Relaxed structures: P63/mmc Li3P(0001) on Fm-3m HfO2(111)

3 cells of Li3P(0001) on 4 of HfO2(111), with [01-10] along [10-1]; the film is strained by −2.5% and −2.5% in the plane and −0.1% along its normal. The learned potential PET-MAD placed the film on the substrate, for up to three pairs of terminations. DFT then relaxed up to 6 Å on each side of the interface, with the rest of the substrate held and the rest of the film rigid, and the same atoms of each slab alone.

The interface (28 Hf, 54 Li, 56 O and 18 P atoms), relaxed in r2SCAN+rVV10:
156
Lattice="7.1247 0 0 -3.5624 6.1702 0 0 0 56" pbc="T T F"
O 0.002 2.056 6.956
O 3.564 2.056 6.956
O -1.779 5.141 6.956
O 1.783 5.141 6.956
Hf 1.778 3.079 7.755
Hf 5.341 3.079 7.755
Hf -0.003 6.164 7.755
Hf 3.559 6.164 7.755
O 1.782 1.027 8.487
O 5.344 1.027 8.487
O 0.001 4.112 8.487
O 3.563 4.112 8.487
O 1.781 3.083 9.889
O 5.344 3.083 9.889
O 0 6.168 9.889
O 3.562 6.168 9.889
Hf 1.775 1.026 10.631
Hf 5.337 1.026 10.631
Hf -0.006 4.111 10.631
Hf 3.556 4.111 10.631
O 0 2.055 11.358
O 3.562 2.055 11.358
O -1.782 5.14 11.358
O 1.781 5.14 11.358
O 1.781 1.028 12.826
O 5.343 1.028 12.826
O 0 4.114 12.826
O 3.562 4.114 12.826
Hf 0 2.057 13.553
Hf 3.562 2.057 13.553
Hf -1.781 5.142 13.553
Hf 1.781 5.142 13.553
O 0 0 14.28
O 3.562 0 14.28
O -1.781 3.085 14.28
O 1.781 3.085 14.28
O 0 2.057 15.734
O 3.562 2.057 15.734
O -1.781 5.142 15.734
O 1.781 5.142 15.734
Hf 0 0 16.462
Hf 3.562 0 16.462
Hf -1.781 3.085 16.462
Hf 1.781 3.085 16.462
O 1.781 1.028 17.189
O 5.343 1.028 17.189
O 0 4.114 17.189
O 3.562 4.114 17.189
O 0 0 18.643
O 3.562 0 18.643
O -1.781 3.085 18.643
O 1.781 3.085 18.643
Hf 1.781 1.028 19.37
Hf 5.343 1.028 19.37
Hf 0 4.114 19.37
Hf 3.562 4.114 19.37
O 0 2.057 20.097
O 3.562 2.057 20.097
O -1.781 5.142 20.097
O 1.781 5.142 20.097
O 5.347 1.022 21.616
O 1.78 1.073 21.551
O 0.044 4.09 21.562
O 3.517 4.096 21.557
Hf 0.005 2.057 22.296
Hf 3.558 2.056 22.297
Hf -1.781 5.141 22.313
Hf 1.783 5.136 22.293
O -1.795 3.15 23.015
O -3.49 6.147 23.034
O -0.061 6.136 23.025
O 1.787 3.075 23.105
O -0.099 2.034 24.423
O 3.648 1.994 24.431
O 1.796 5.236 24.41
O -1.773 5.127 24.568
Hf 3.574 0.02 25.198
Hf -1.766 3.061 25.193
Hf 1.779 3.084 25.188
Hf 3.533 6.159 25.198
O 1.675 1.115 25.933
O 3.527 3.988 25.942
O 0.146 4.163 25.952
O 5.353 1.012 26.06
Li 0.963 1.191 27.854
Li 3.833 3.33 27.854
Li 0.559 4.745 27.858
Li 5.348 1.028 28.106
P 3.049 1.035 28.969
P -0.629 3.019 28.971
P 2.935 5.209 28.985
Li -1.775 5.146 29.196
Li 1.783 3.087 29.47
Li 0.194 1.01 30.231
Li 4.376 2.759 30.226
Li 0.784 5.51 30.231
Li 2.836 1.019 31.517
Li -0.535 3.217 31.517
Li 3.057 5.034 31.521
Li 5.349 1.034 32.727
P 0.593 1.037 32.768
Li 1.786 3.091 32.836
P 4.163 3.083 32.768
Li -1.776 5.147 32.84
P 0.604 5.152 32.768
Li 2.974 1.034 34.016
Li -0.588 3.091 34.016
Li 2.974 5.147 34.016
Li 0.599 1.034 35.293
Li 4.161 3.091 35.293
Li 0.599 5.147 35.293
P 2.976 1.036 36.535
Li 5.349 1.035 36.535
P -0.586 3.092 36.535
Li 1.787 3.092 36.535
Li -1.775 5.148 36.535
P 2.976 5.149 36.535
Li 0.6 1.034 37.778
Li 4.162 3.091 37.778
Li 0.6 5.148 37.778
Li 2.975 1.034 39.055
Li -0.587 3.09 39.055
Li 2.975 5.147 39.055
P 0.6 1.033 40.297
Li 5.351 1.034 40.296
Li 1.788 3.091 40.296
P 4.162 3.09 40.297
Li -1.774 5.148 40.296
P 0.6 5.147 40.297
Li 2.974 1.034 41.539
Li -0.588 3.091 41.539
Li 2.974 5.147 41.539
Li 0.599 1.034 42.817
Li 4.161 3.091 42.817
Li 0.599 5.147 42.817
P 2.976 1.036 44.059
Li 5.349 1.035 44.059
P -0.586 3.092 44.059
Li 1.787 3.092 44.059
Li -1.775 5.148 44.059
P 2.976 5.149 44.059
Li 0.599 1.034 45.288
Li 4.162 3.091 45.288
Li 0.599 5.148 45.288
Li 2.975 1.033 46.542
Li -0.587 3.09 46.542
Li 2.975 5.146 46.542
Li 5.35 1.033 47.695
Li 1.788 3.09 47.695
Li -1.775 5.147 47.695
P 0.598 1.032 47.813
P 4.16 3.088 47.813
P 0.598 5.145 47.813
Li 2.974 1.033 48.958
Li -0.589 3.09 48.958
Li 2.974 5.147 48.958

The strained slab of P63/mmc Li3P(0001) alone (54 Li and 18 P atoms), relaxed in r2SCAN+rVV10:
72
Lattice="7.1247 0 0 -3.5624 6.1702 0 0 0 34.56" pbc="T T F"
Li 0.611 1.026 6.691
Li 4.172 3.088 6.691
Li 0.605 5.141 6.691
P 2.983 1.028 7.824
P -0.579 3.085 7.825
P 2.983 5.142 7.825
Li 5.358 1.028 7.912
Li 1.796 3.085 7.915
Li -1.766 5.142 7.924
Li 0.606 1.031 9.116
Li 4.169 3.083 9.116
Li 0.612 5.142 9.116
Li 2.982 1.028 10.381
Li -0.581 3.087 10.381
Li 2.984 5.143 10.381
P 0.607 1.03 11.63
Li 5.357 1.03 11.63
Li 1.795 3.087 11.628
P 4.17 3.087 11.63
Li -1.768 5.144 11.631
P 0.607 5.144 11.63
Li 2.982 1.031 12.871
Li -0.58 3.088 12.871
Li 2.982 5.144 12.871
Li 0.607 1.031 14.148
Li 4.169 3.088 14.148
Li 0.607 5.144 14.148
P 2.984 1.033 15.39
Li 5.357 1.032 15.39
P -0.579 3.089 15.39
Li 1.795 3.089 15.39
Li -1.768 5.146 15.39
P 2.984 5.146 15.39
Li 0.608 1.031 16.633
Li 4.17 3.088 16.633
Li 0.608 5.145 16.633
Li 2.983 1.031 17.91
Li -0.58 3.087 17.91
Li 2.983 5.144 17.91
P 0.608 1.03 19.152
Li 5.358 1.031 19.151
Li 1.796 3.088 19.151
P 4.17 3.087 19.152
Li -1.766 5.145 19.151
P 0.608 5.144 19.152
Li 2.982 1.031 20.394
Li -0.58 3.088 20.394
Li 2.982 5.144 20.394
Li 0.607 1.031 21.672
Li 4.169 3.088 21.672
Li 0.607 5.144 21.672
P 2.984 1.033 22.914
Li 5.357 1.032 22.914
P -0.579 3.089 22.914
Li 1.795 3.089 22.914
Li -1.768 5.146 22.914
P 2.984 5.146 22.914
Li 0.607 1.031 24.143
Li 4.169 3.088 24.143
Li 0.607 5.145 24.143
Li 2.983 1.03 25.397
Li -0.58 3.087 25.397
Li 2.983 5.144 25.397
Li 5.358 1.03 26.55
Li 1.795 3.087 26.55
Li -1.767 5.144 26.55
P 0.606 1.029 26.668
P 4.168 3.086 26.668
P 0.606 5.142 26.668
Li 2.981 1.03 27.813
Li -0.581 3.087 27.813
Li 2.981 5.144 27.813
